Relaxed structures from a DFT study of interstitial H at the stacking fault (4,1) on (0001) in SiC (P63mc); 4H polytype

They can include metastable forms, forms that only their symmetry keeps from distorting, and reference structures, such as a clean host or a free molecule. Many lattices were held, and may come from another functional. Learned potentials proposed many of the starting structures, and made any amorphous part.

A periodic cell with the fault and a point defect at one site (108 C, 1 H and 108 Si atoms, charge +1), relaxed in r2SCAN:
217
Lattice="9.2277 -5.3276 0 0 10.6552 0 0 0 22.6585" pbc="T T T"
Si 4.615 -2.662 0
Si 7.691 -2.663 0
Si 0.001 0.001 0
Si 3.077 0.001 0.001
Si 6.152 0.001 0
Si 1.539 2.665 0
Si 4.614 2.665 0
Si 7.69 2.664 0
Si 0.001 5.329 0
Si 3.077 5.329 0
Si 6.152 5.328 0
Si 1.539 7.993 0
C 4.614 -2.661 1.896
C 7.691 -2.663 1.896
C 0 0.001 1.896
C 3.076 0.002 1.898
C 6.152 0.001 1.896
C 1.539 2.665 1.897
C 4.614 2.665 1.897
C 7.689 2.664 1.896
C 0.001 5.329 1.896
C 3.076 5.329 1.896
C 6.152 5.328 1.896
C 1.538 7.993 1.896
Si 6.152 -3.55 2.514
Si 1.538 -0.886 2.516
Si 4.614 -0.885 2.517
Si 7.691 -0.887 2.513
Si 0.001 1.776 2.515
Si 3.076 1.777 2.515
Si 6.151 1.776 2.516
Si 1.539 4.441 2.514
Si 4.614 4.441 2.515
Si 7.69 4.44 2.514
Si 0 7.105 2.514
Si 3.077 7.105 2.514
C 6.152 -3.55 4.405
C 1.538 -0.885 4.411
C 4.614 -0.884 4.412
C 7.69 -0.887 4.405
C 0.001 1.776 4.409
C 3.076 1.778 4.413
C 6.15 1.776 4.412
C 1.539 4.441 4.408
C 4.613 4.441 4.409
C 7.69 4.44 4.405
C 0 7.105 4.405
C 3.076 7.106 4.405
Si 3.076 -1.776 5.032
Si 6.153 -1.775 5.03
Si 9.226 -1.774 5.029
Si 1.538 0.89 5.034
Si 4.612 0.891 5.037
Si 7.691 0.888 5.03
Si 3.076 3.555 5.03
Si 6.153 3.553 5.031
Si 1.538 6.219 5.029
Si 4.614 6.218 5.029
Si 7.688 6.215 5.029
Si -0.001 8.88 5.031
C 3.076 -1.776 6.93
C 6.152 -1.774 6.928
C 9.226 -1.774 6.928
C 1.539 0.892 6.949
C 7.691 0.887 6.927
C 3.075 3.558 6.942
C 6.154 3.553 6.929
C 1.538 6.219 6.926
C 4.614 6.218 6.927
C 7.687 6.215 6.926
C 0 8.881 6.928
C 4.606 0.895 6.956
Si 6.151 -3.551 7.547
Si 9.215 -3.549 7.539
Si 4.615 -0.896 7.55
Si 7.688 -0.887 7.549
Si 3.067 1.792 7.524
Si 6.163 1.779 7.546
Si 1.529 4.45 7.54
Si 4.622 4.447 7.545
Si 7.692 4.441 7.549
Si 0 7.105 7.547
Si 3.076 7.102 7.55
Si 1.538 9.76 7.549
C 9.203 -3.561 9.43
C 4.627 -0.906 9.438
C 7.69 -0.89 9.44
C 6.181 1.768 9.434
C 4.622 4.445 9.436
C 7.694 4.439 9.44
C 1.533 4.453 9.431
C 0.005 7.103 9.438
C 3.077 7.097 9.441
C 6.15 7.099 9.438
C 1.535 9.755 9.439
C 3.099 1.752 9.49
Si 7.669 -2.661 10.073
Si 3.086 -0.09 10.072
Si 6.158 -0.007 10.074
Si 9.216 0.012 10.073
Si 1.408 2.727 10.062
Si 4.72 2.701 10.065
Si 7.71 2.667 10.073
Si 3.08 5.328 10.074
Si 6.163 5.333 10.073
Si 1.539 7.978 10.073
Si 4.617 7.975 10.073
Si -0.001 10.646 10.075
H 2.968 1.972 10.573
C 1.533 2.666 11.942
C 4.62 2.664 11.946
C 7.689 -2.665 11.957
C 3.077 -0.004 11.951
C 6.155 -0.002 11.956
C 7.692 2.663 11.957
C 0 5.329 11.957
C 3.076 5.329 11.956
C 6.153 5.328 11.957
C 9.226 5.326 11.956
C 1.539 7.99 11.957
C 4.615 7.99 11.958
Si 7.689 -4.44 12.59
Si 6.151 -1.778 12.591
Si 9.217 -1.77 12.594
Si 1.53 0.879 12.588
Si 4.623 0.882 12.588
Si 7.691 0.889 12.59
Si 3.079 3.564 12.589
Si 6.161 3.556 12.593
Si 1.538 6.217 12.59
Si 4.616 6.216 12.59
Si 0.002 8.877 12.59
Si 3.077 8.872 12.593
C 7.69 -4.44 14.471
C 3.077 -1.776 14.472
C 6.152 -1.776 14.472
C 1.539 0.889 14.467
C 4.614 0.888 14.468
C 7.691 0.888 14.471
C 3.076 3.55 14.466
C 0.001 3.551 14.471
C 6.152 3.551 14.471
C 1.539 6.215 14.471
C 4.614 6.215 14.471
C 0.001 8.879 14.472
Si 6.152 -3.552 15.108
Si 1.538 -0.889 15.107
Si 4.615 -0.889 15.107
Si 7.689 -0.887 15.108
Si 0 1.775 15.107
Si 3.077 1.775 15.105
Si 6.153 1.775 15.107
Si 1.538 4.441 15.106
Si 4.615 4.44 15.106
Si 7.691 4.44 15.108
Si 0.001 7.104 15.108
Si 3.077 7.103 15.108
C 6.152 -3.552 16.995
C 1.539 -0.887 16.994
C 4.615 -0.887 16.995
C 7.691 -0.888 16.995
C 0.001 1.776 16.994
C 3.076 1.776 16.993
C 6.152 1.776 16.994
C 1.539 4.439 16.994
C 4.614 4.439 16.994
C 7.69 4.44 16.995
C 0.001 7.104 16.995
C 3.077 7.104 16.995
Si 7.69 -4.44 17.628
Si 3.077 -1.775 17.627
Si 6.153 -1.776 17.628
Si 1.539 0.888 17.627
Si 4.614 0.888 17.627
Si 7.691 0.888 17.628
Si 0.001 3.552 17.627
Si 3.076 3.551 17.627
Si 6.152 3.552 17.627
Si 1.539 6.216 17.628
Si 4.614 6.216 17.628
Si 0 8.88 17.628
C 7.691 -4.439 19.518
C 3.077 -1.775 19.518
C 6.152 -1.775 19.518
C 1.539 0.889 19.518
C 4.614 0.889 19.518
C 7.69 0.889 19.518
C 0.001 3.552 19.518
C 3.076 3.552 19.518
C 6.152 3.552 19.518
C 1.539 6.216 19.518
C 4.615 6.216 19.518
C 0.001 8.88 19.518
Si 6.152 -3.551 20.143
Si 1.539 -0.887 20.143
Si 4.614 -0.887 20.143
Si 7.69 -0.887 20.143
Si 0.001 1.777 20.143
Si 3.077 1.776 20.143
Si 6.152 1.777 20.143
Si 1.539 4.44 20.143
Si 4.614 4.44 20.143
Si 7.69 4.44 20.143
Si 0.001 7.104 20.143
Si 3.077 7.104 20.143
C 6.152 -3.551 22.03
C 1.539 -0.887 22.03
C 4.614 -0.887 22.03
C 7.691 -0.887 22.03
C 0.001 1.777 22.03
C 3.076 1.777 22.03
C 6.152 1.777 22.03
C 1.539 4.44 22.03
C 4.614 4.44 22.03
C 7.69 4.44 22.03
C 0.001 7.105 22.03
C 3.077 7.105 22.03

A periodic cell with the fault and a point defect at one site (108 C, 1 H and 108 Si atoms, charge +1), relaxed in r2SCAN:
217
Lattice="9.2277 -5.3276 0 0 10.6552 0 0 0 22.6585" pbc="T T T"
Si 4.615 -2.664 0.002
Si 7.69 -2.664 0.002
Si 0.001 -0.001 0.002
Si 3.076 -0.001 0.002
Si 6.152 -0.001 0.002
Si 1.538 2.663 0.001
Si 4.614 2.663 0.002
Si 7.69 2.663 0.002
Si 0 5.327 0.002
Si 3.076 5.327 0.002
Si 6.153 5.327 0.002
Si 1.538 7.991 0.002
C 4.616 -2.664 1.895
C 7.692 -2.664 1.895
C 0.002 0 1.895
C 3.078 0 1.895
C 6.153 -0.001 1.895
C 1.54 2.664 1.895
C 4.615 2.664 1.895
C 7.692 2.664 1.895
C 0.002 5.328 1.895
C 3.078 5.327 1.895
C 6.154 5.327 1.895
C 1.54 7.991 1.895
Si 6.154 -3.552 2.514
Si 1.54 -0.888 2.515
Si 4.616 -0.889 2.515
Si 7.692 -0.888 2.514
Si 0.002 1.776 2.515
Si 3.077 1.775 2.514
Si 6.154 1.776 2.514
Si 1.539 4.44 2.514
Si 4.616 4.44 2.514
Si 7.692 4.44 2.515
Si 0.002 7.103 2.515
Si 3.078 7.103 2.514
C 6.156 -3.55 4.404
C 1.541 -0.888 4.405
C 4.617 -0.889 4.405
C 7.693 -0.888 4.404
C 0.003 1.777 4.405
C 3.079 1.776 4.405
C 6.155 1.776 4.405
C 1.54 4.44 4.404
C 4.617 4.441 4.405
C 7.694 4.441 4.405
C 0.004 7.104 4.405
C 3.079 7.104 4.404
Si 7.694 -4.438 5.031
Si 3.079 -1.776 5.031
Si 6.156 -1.775 5.03
Si 1.54 0.888 5.028
Si 4.617 0.887 5.026
Si 7.696 0.887 5.026
Si 0.003 3.552 5.031
Si 3.078 3.553 5.026
Si 6.157 3.553 5.025
Si 1.542 6.216 5.03
Si 4.618 6.219 5.026
Si 0.004 8.88 5.031
C 7.695 -4.437 6.929
C 3.08 -1.774 6.93
C 6.157 -1.773 6.928
C 1.541 0.889 6.928
C 4.62 0.888 6.926
C 7.701 0.887 6.924
C 0.005 3.554 6.93
C 3.08 3.555 6.926
C 6.158 3.555 6.925
C 1.544 6.217 6.928
C 4.619 6.224 6.924
C 0.006 8.881 6.929
Si 6.159 -3.547 7.547
Si 1.544 -0.887 7.549
Si 4.619 -0.889 7.546
Si 7.695 -0.888 7.549
Si 0.005 1.779 7.549
Si 3.078 1.776 7.528
Si 6.167 1.773 7.521
Si 1.541 4.443 7.546
Si 7.698 4.444 7.545
Si 4.619 4.453 7.521
Si 0.009 7.106 7.546
Si 3.08 7.106 7.548
C 6.16 -3.546 9.439
C 1.547 -0.883 9.443
C 4.621 -0.888 9.44
C 7.695 -0.884 9.443
C 0.01 1.779 9.443
C 3.093 1.785 9.436
C 6.18 1.771 9.428
C 1.543 4.445 9.44
C 7.699 4.444 9.439
C 4.625 4.465 9.428
C 0.01 7.106 9.439
C 3.082 7.104 9.443
Si 4.67 2.695 9.893
Si 4.62 -2.665 10.068
Si 7.696 -2.66 10.067
Si 0.01 0.004 10.068
Si 3.088 -0.01 10.064
Si 6.156 -0.009 10.069
Si 1.536 2.677 10.065
Si 7.712 2.671 10.06
Si 0.003 5.332 10.068
Si 3.071 5.334 10.069
Si 6.17 5.342 10.059
Si 1.545 7.994 10.067
H 3.803 2.193 11.322
C 7.681 2.658 11.948
C 6.144 5.321 11.948
C 7.69 -2.67 11.956
C 0.002 -0.001 11.956
C 3.083 0 11.963
C 6.157 -0.006 11.961
C 4.565 2.634 12.004
C 1.543 2.667 11.963
C 0 5.327 11.957
C 3.075 5.333 11.962
C 1.535 7.991 11.956
C 4.614 7.99 11.957
Si 6.154 -1.788 12.591
Si 9.22 -1.776 12.59
Si 1.536 0.885 12.595
Si 7.694 0.882 12.591
Si 6.174 3.563 12.571
Si 1.53 6.221 12.591
Si 4.613 6.22 12.591
Si 7.692 6.212 12.587
Si 0 8.88 12.587
Si 3.073 8.871 12.59
Si 4.631 0.814 12.651
Si 3.021 3.601 12.651
C 6.132 3.539 14.449
C 6.149 -1.781 14.475
C 9.224 -1.779 14.474
C 1.536 0.885 14.475
C 4.613 0.874 14.502
C 7.688 0.885 14.473
C 9.222 3.548 14.469
C 3.065 3.555 14.502
C 1.534 6.213 14.474
C 4.612 6.213 14.473
C 7.685 6.21 14.469
C 3.073 8.875 14.474
Si 9.223 -3.556 15.11
Si 4.611 -0.905 15.125
Si 7.686 -0.892 15.111
Si 3.067 1.769 15.121
Si 6.154 1.768 15.115
Si 9.225 1.774 15.11
Si 1.522 4.443 15.125
Si 4.61 4.443 15.115
Si 7.684 4.435 15.1
Si 3.072 7.1 15.111
Si 6.151 7.099 15.11
Si 1.534 9.762 15.11
C 9.225 -3.555 16.997
C 4.612 -0.894 17.005
C 7.687 -0.89 16.998
C 3.073 1.773 17.002
C 6.15 1.775 16.998
C 9.226 1.774 16.997
C 1.533 4.439 17.005
C 4.613 4.437 16.998
C 7.684 4.435 16.989
C 3.074 7.1 16.998
C 6.15 7.101 16.997
C 1.535 9.764 16.997
Si 6.151 -1.78 17.634
Si 9.224 -1.779 17.634
Si 1.534 0.884 17.632
Si 4.613 0.885 17.633
Si 7.689 0.886 17.631
Si 6.15 3.549 17.633
Si 9.224 3.549 17.628
Si 3.073 3.55 17.633
Si 1.536 6.215 17.634
Si 4.613 6.214 17.632
Si 7.687 6.212 17.628
Si 3.072 8.875 17.634
C 6.152 -1.778 19.521
C 9.226 -1.778 19.521
C 1.537 0.887 19.52
C 4.613 0.887 19.52
C 7.689 0.887 19.519
C 3.075 3.551 19.52
C 6.151 3.551 19.52
C 9.226 3.551 19.518
C 1.537 6.215 19.521
C 4.613 6.215 19.52
C 7.689 6.213 19.517
C 3.074 8.878 19.521
Si 9.226 -3.553 20.146
Si 4.613 -0.889 20.147
Si 7.689 -0.889 20.147
Si 3.075 1.775 20.146
Si 6.152 1.775 20.146
Si 9.227 1.776 20.146
Si 1.537 4.439 20.146
Si 4.613 4.439 20.147
Si 7.689 4.439 20.146
Si 3.075 7.103 20.147
Si 6.152 7.102 20.146
Si 1.536 9.766 20.146
C 6.153 -3.553 22.03
C 1.538 -0.889 22.03
C 4.614 -0.888 22.031
C 7.69 -0.888 22.031
C 0 1.775 22.03
C 3.076 1.775 22.03
C 6.152 1.775 22.031
C 1.538 4.439 22.03
C 4.615 4.439 22.031
C 7.69 4.439 22.03
C 0 7.103 22.03
C 3.076 7.103 22.031

A periodic cell with the fault and a point defect at one site (108 C, 1 H and 108 Si atoms, charge +1), relaxed in r2SCAN:
217
Lattice="9.2277 -5.3276 0 0 10.6552 0 0 0 22.6585" pbc="T T T"
Si 4.615 -2.664 0.001
Si 7.691 -2.664 0.001
Si 0.001 0 0.001
Si 3.077 0 0.002
Si 6.153 0 0.001
Si 1.539 2.664 0.001
Si 4.615 2.663 0.001
Si 7.691 2.663 0.001
Si 0.001 5.327 0.002
Si 3.077 5.327 0.001
Si 6.153 5.327 0.002
Si 1.539 7.991 0.002
C 7.691 -2.665 1.895
C 0.001 -0.002 1.895
C 3.077 -0.001 1.895
C 6.153 -0.002 1.894
C 1.539 2.662 1.895
C 4.615 2.662 1.895
C 7.691 2.662 1.895
C 0.001 5.326 1.895
C 3.077 5.326 1.895
C 6.153 5.326 1.895
C 1.539 7.99 1.895
C 4.615 7.99 1.895
Si 6.153 -3.553 2.514
Si 4.615 -0.89 2.514
Si 7.691 -0.89 2.515
Si 0.001 1.774 2.514
Si 3.078 1.774 2.514
Si 6.153 1.774 2.514
Si 1.539 4.438 2.515
Si 4.615 4.438 2.514
Si 7.691 4.438 2.513
Si 0.001 7.101 2.514
Si 3.077 7.101 2.514
Si 1.539 9.765 2.513
C 4.616 -0.891 4.404
C 7.691 -0.891 4.405
C 0.001 1.773 4.405
C 3.078 1.773 4.404
C 6.153 1.772 4.404
C 1.539 4.436 4.405
C 4.614 4.437 4.404
C 7.69 4.436 4.404
C 0.001 7.099 4.405
C 3.077 7.099 4.404
C 6.152 7.101 4.404
C 1.54 9.764 4.404
Si 6.153 -1.779 5.031
Si 1.541 0.885 5.025
Si 4.615 0.884 5.03
Si 7.691 0.884 5.03
Si 0.001 3.55 5.028
Si 3.077 3.549 5.031
Si 6.15 3.547 5.026
Si 1.54 6.211 5.03
Si 4.615 6.211 5.03
Si 7.69 6.213 5.025
Si 0.001 8.874 5.025
Si 3.08 8.874 5.026
C 6.153 -1.781 6.929
C 1.541 0.882 6.925
C 4.615 0.882 6.928
C 7.691 0.882 6.929
C 0.001 3.549 6.928
C 3.077 3.547 6.93
C 6.148 3.543 6.924
C 1.54 6.209 6.929
C 4.616 6.209 6.928
C 7.689 6.21 6.925
C 0.002 8.872 6.924
C 3.083 8.87 6.924
Si 4.617 -0.893 7.548
Si 7.69 -0.894 7.548
Si 0.001 1.774 7.527
Si 3.08 1.771 7.546
Si 6.152 1.767 7.546
Si 1.541 4.434 7.548
Si 4.614 4.435 7.548
Si 7.682 4.428 7.52
Si 0.001 7.094 7.545
Si 3.079 7.094 7.546
Si 6.15 7.099 7.546
Si 1.549 9.756 7.519
C 4.614 -0.894 9.442
C 7.692 -0.898 9.442
C 0.002 1.757 9.435
C 3.081 1.77 9.44
C 6.151 1.766 9.439
C 1.538 4.43 9.442
C 4.618 4.434 9.443
C 7.674 4.418 9.427
C 0.001 7.094 9.438
C 3.079 7.094 9.439
C 6.15 7.097 9.44
C 1.559 9.745 9.426
Si 0.004 10.59 9.886
Si 7.677 -2.669 10.064
Si 3.087 0.002 10.069
Si 6.153 -0.008 10.067
Si 7.687 2.641 10.059
Si 1.553 2.659 10.065
Si 4.618 2.659 10.068
Si 0.002 5.317 10.068
Si 3.078 5.32 10.067
Si 6.145 5.329 10.069
Si 1.543 7.968 10.06
Si 4.612 7.987 10.068
H 9.196 -4.402 11.311
C 7.69 2.673 11.947
C 1.538 8.003 11.948
C 4.614 -2.663 11.957
C 7.689 -2.67 11.963
C 3.083 -0.001 11.961
C 6.156 0.003 11.956
C 0.002 0.058 12.009
C 1.541 2.659 11.962
C 4.615 2.665 11.957
C 0.001 5.327 11.956
C 3.074 5.331 11.956
C 6.147 5.326 11.962
Si 3.082 -1.776 12.591
Si 6.148 -1.769 12.59
Si 1.608 0.911 12.649
Si 4.625 0.892 12.591
Si 7.693 0.888 12.587
Si 9.226 3.528 12.57
Si 0.001 3.555 12.595
Si 3.082 3.559 12.59
Si 6.147 3.551 12.591
Si 1.536 6.216 12.587
Si 4.604 6.22 12.591
Si 7.619 6.239 12.655
C 0 8.903 14.449
C 7.68 -4.431 14.504
C 3.077 -1.772 14.473
C 6.152 -1.771 14.474
C 1.549 0.897 14.501
C 4.616 0.893 14.474
C 7.692 0.894 14.469
C 0.001 3.555 14.475
C 3.078 3.557 14.474
C 6.152 3.555 14.473
C 1.538 6.222 14.469
C 4.613 6.22 14.474
Si 6.14 -3.54 15.125
Si 1.545 -0.885 15.114
Si 4.615 -0.882 15.111
Si 7.69 -0.882 15.11
Si 0.001 1.787 15.122
Si 3.089 1.787 15.124
Si 6.154 1.779 15.11
Si 1.539 4.446 15.11
Si 4.614 4.445 15.111
Si 7.684 4.442 15.115
Si 0.001 7.111 15.1
Si 3.075 7.107 15.11
C 6.15 -3.546 17.005
C 1.538 -0.886 16.997
C 4.614 -0.884 16.998
C 7.691 -0.884 16.997
C 0.001 1.78 17.002
C 3.08 1.781 17.005
C 6.153 1.779 16.996
C 1.539 4.444 16.996
C 4.615 4.443 16.998
C 7.691 4.441 16.998
C 0.001 7.111 16.989
C 3.076 7.106 16.996
Si 7.689 -4.437 17.633
Si 3.077 -1.774 17.631
Si 6.152 -1.77 17.634
Si 1.54 0.891 17.633
Si 4.617 0.891 17.634
Si 7.691 0.892 17.628
Si 0.001 3.557 17.632
Si 3.077 3.557 17.634
Si 6.152 3.554 17.632
Si 1.538 6.22 17.628
Si 4.613 6.218 17.634
Si 0.001 8.882 17.632
C 7.69 -4.439 19.52
C 3.077 -1.775 19.52
C 6.153 -1.773 19.521
C 1.539 0.889 19.52
C 4.616 0.889 19.521
C 7.692 0.89 19.517
C 0.001 3.553 19.52
C 3.077 3.554 19.521
C 6.152 3.553 19.52
C 1.538 6.218 19.517
C 4.614 6.217 19.521
C 0.001 8.881 19.52
Si 6.152 -3.55 20.146
Si 1.539 -0.887 20.146
Si 4.615 -0.887 20.147
Si 7.691 -0.886 20.146
Si 0.001 1.777 20.146
Si 3.077 1.777 20.146
Si 6.153 1.777 20.146
Si 1.538 4.442 20.146
Si 4.615 4.441 20.147
Si 7.69 4.441 20.146
Si 0.001 7.105 20.146
Si 3.076 7.105 20.146
C 6.153 -3.552 22.03
C 1.539 -0.888 22.03
C 4.615 -0.888 22.031
C 7.691 -0.888 22.03
C 0.001 1.776 22.03
C 3.077 1.776 22.03
C 6.153 1.776 22.03
C 1.539 4.44 22.03
C 4.615 4.44 22.031
C 7.691 4.44 22.03
C 0.001 7.103 22.03
C 3.076 7.103 22.03

A periodic cell with the fault and a point defect at one site (108 C, 1 H and 108 Si atoms, charge +1), relaxed in r2SCAN:
217
Lattice="9.2277 -5.3276 0 0 10.6552 0 0 0 22.6585" pbc="T T T"
C 7.689 -2.667 1.893
C 3.077 -0.003 1.894
C 6.153 -0.002 1.893
C 1.538 2.661 1.893
C 4.615 2.661 1.893
C 7.69 2.661 1.893
C 0 5.323 1.892
C 3.076 5.323 1.893
C 6.151 5.325 1.893
C 1.538 7.987 1.893
C 4.614 7.988 1.893
C 0 10.652 1.894
Si 9.227 -3.554 2.508
Si 4.617 -0.891 2.507
Si 7.69 -0.892 2.512
Si 3.078 1.774 2.508
Si 6.152 1.773 2.512
Si 1.538 4.436 2.511
Si 4.614 4.436 2.512
Si 7.687 4.437 2.507
Si -0.001 7.097 2.506
Si 3.077 7.097 2.506
Si 6.152 7.1 2.512
Si 1.538 9.763 2.505
C 9.226 -3.555 4.402
C 4.62 -0.891 4.4
C 7.69 -0.894 4.405
C 3.079 1.773 4.402
C 6.152 1.772 4.405
C 9.227 1.766 4.398
C 1.539 4.434 4.404
C 4.614 4.434 4.405
C 7.685 4.437 4.4
C 3.078 7.093 4.399
C 6.152 7.099 4.405
C 1.538 9.76 4.408
Si 6.155 -1.781 5.032
Si 1.538 0.895 5.006
Si 4.617 0.884 5.029
Si 7.688 0.88 5.03
Si 0 3.548 5.031
Si 3.077 3.549 5.031
Si 6.15 3.546 5.032
Si 9.212 3.537 5.001
Si 1.538 6.208 5.027
Si 4.617 6.207 5.03
Si 7.688 6.212 5.029
Si 3.093 8.865 5
C 6.15 -1.781 6.932
C 1.539 0.876 6.917
C 4.617 0.883 6.928
C 7.688 0.879 6.927
C 0.002 3.543 6.931
C 3.076 3.542 6.931
C 6.155 3.547 6.932
C 9.206 3.529 6.912
C 1.539 6.207 6.925
C 4.616 6.206 6.927
C 7.688 6.21 6.928
C 3.099 8.856 6.912
Si 1.54 9.707 7.317
Si 9.224 1.752 7.547
Si 3.081 7.08 7.547
Si 9.214 -3.555 7.552
Si 4.625 -0.884 7.558
Si 7.69 -0.895 7.554
Si 3.09 1.772 7.553
Si 6.156 1.772 7.555
Si 1.539 4.431 7.554
Si 4.615 4.433 7.554
Si 7.681 4.443 7.558
Si 6.149 7.1 7.555
H 1.522 -0.026 8.754
C 6.151 -3.55 9.443
C 4.618 -0.887 9.449
C 7.693 -0.885 9.442
C -0.001 1.771 9.448
C 3.078 1.772 9.448
C 6.153 1.777 9.443
C 1.539 4.44 9.442
C 4.612 4.443 9.442
C 7.687 4.44 9.449
C 0 7.112 9.433
C 3.076 7.112 9.433
C 1.539 -0.832 9.522
Si 4.618 -2.663 10.077
Si 7.685 -2.657 10.077
Si 3.14 0.025 10.14
Si 6.161 0.005 10.078
Si 1.539 2.668 10.081
Si 4.619 2.671 10.076
Si 7.686 2.664 10.078
Si 0.002 5.328 10.073
Si 3.075 5.328 10.073
Si 6.143 5.332 10.078
Si 9.164 5.353 10.143
Si 1.538 7.971 10.053
C 1.538 8.015 11.936
C 9.217 -5.317 11.994
C 4.614 -2.66 11.96
C 7.689 -2.658 11.961
C 3.087 0.011 11.993
C 6.154 0.005 11.962
C 1.539 2.668 11.962
C 4.616 2.67 11.961
C 7.691 2.668 11.96
C 0.001 5.335 11.956
C 3.076 5.335 11.956
C 6.151 5.333 11.962
Si 7.677 -4.427 12.608
Si 3.082 -1.772 12.596
Si 6.152 -1.77 12.593
Si 1.539 0.9 12.606
Si 4.627 0.9 12.608
Si 7.692 0.892 12.592
Si 0 3.558 12.591
Si 3.077 3.558 12.591
Si 6.153 3.558 12.593
Si 9.223 3.555 12.597
Si 1.539 6.224 12.581
Si 4.613 6.22 12.592
C 7.687 -4.433 14.484
C 3.076 -1.773 14.475
C 6.151 -1.772 14.475
C 1.539 0.893 14.481
C 4.618 0.894 14.483
C 7.691 0.891 14.474
C 0 3.557 14.473
C 3.077 3.557 14.473
C 6.154 3.555 14.475
C 1.539 6.224 14.466
C 4.614 6.219 14.474
C 0.002 8.882 14.475
Si 6.149 -3.547 15.113
Si 1.539 -0.885 15.111
Si 4.615 -0.884 15.11
Si 7.69 -0.884 15.108
Si 0 1.782 15.112
Si 3.078 1.782 15.112
Si 6.156 1.781 15.113
Si 1.539 4.446 15.104
Si 4.615 4.444 15.108
Si 7.69 4.443 15.11
Si 0.001 7.106 15.108
Si 3.076 7.106 15.108
C 6.151 -3.549 17
C 1.539 -0.886 16.998
C 4.614 -0.886 16.998
C 7.69 -0.886 16.997
C 0.001 1.779 16.999
C 3.077 1.779 16.999
C 6.154 1.778 17
C 1.538 4.443 16.994
C 4.615 4.442 16.997
C 7.691 4.442 16.998
C 0.001 7.105 16.997
C 3.076 7.105 16.996
Si 7.69 -4.437 17.628
Si 3.076 -1.774 17.628
Si 6.152 -1.774 17.629
Si 1.539 0.89 17.629
Si 4.615 0.89 17.628
Si 7.691 0.889 17.628
Si 0.001 3.555 17.627
Si 3.076 3.555 17.627
Si 6.153 3.554 17.629
Si 1.539 6.218 17.628
Si 4.614 6.217 17.628
Si 0.001 8.881 17.628
C 7.69 -4.439 19.519
C 3.076 -1.776 19.519
C 6.152 -1.775 19.519
C 1.539 0.888 19.519
C 4.615 0.888 19.519
C 7.691 0.888 19.519
C 0.001 3.553 19.518
C 3.076 3.553 19.518
C 6.152 3.552 19.519
C 1.538 6.216 19.519
C 4.614 6.216 19.519
C 0 8.88 19.519
Si 6.152 -3.552 20.141
Si 1.539 -0.888 20.141
Si 4.614 -0.888 20.142
Si 7.69 -0.888 20.141
Si 0.001 1.776 20.141
Si 3.077 1.776 20.141
Si 6.153 1.776 20.141
Si 1.539 4.44 20.141
Si 4.614 4.44 20.141
Si 7.69 4.44 20.142
Si 0.001 7.104 20.142
Si 3.076 7.103 20.142
C 4.614 -0.889 22.029
C 7.69 -0.89 22.029
C 0 1.775 22.029
C 3.076 1.775 22.029
C 6.152 1.775 22.029
C 1.538 4.438 22.029
C 4.614 4.438 22.029
C 7.69 4.439 22.029
C 0 7.102 22.029
C 3.076 7.102 22.029
C 6.152 7.102 22.029
C 1.538 9.766 22.029
Si 7.69 -2.665 22.655
Si 3.076 -0.001 22.655
Si 6.153 -0.001 22.655
Si 1.538 2.662 22.655
Si 4.615 2.662 22.656
Si 7.69 2.662 22.655
Si 0 5.325 22.655
Si 3.076 5.325 22.655
Si 6.151 5.326 22.655
Si 1.538 7.989 22.655
Si 4.614 7.99 22.655
Si 0 10.654 22.655
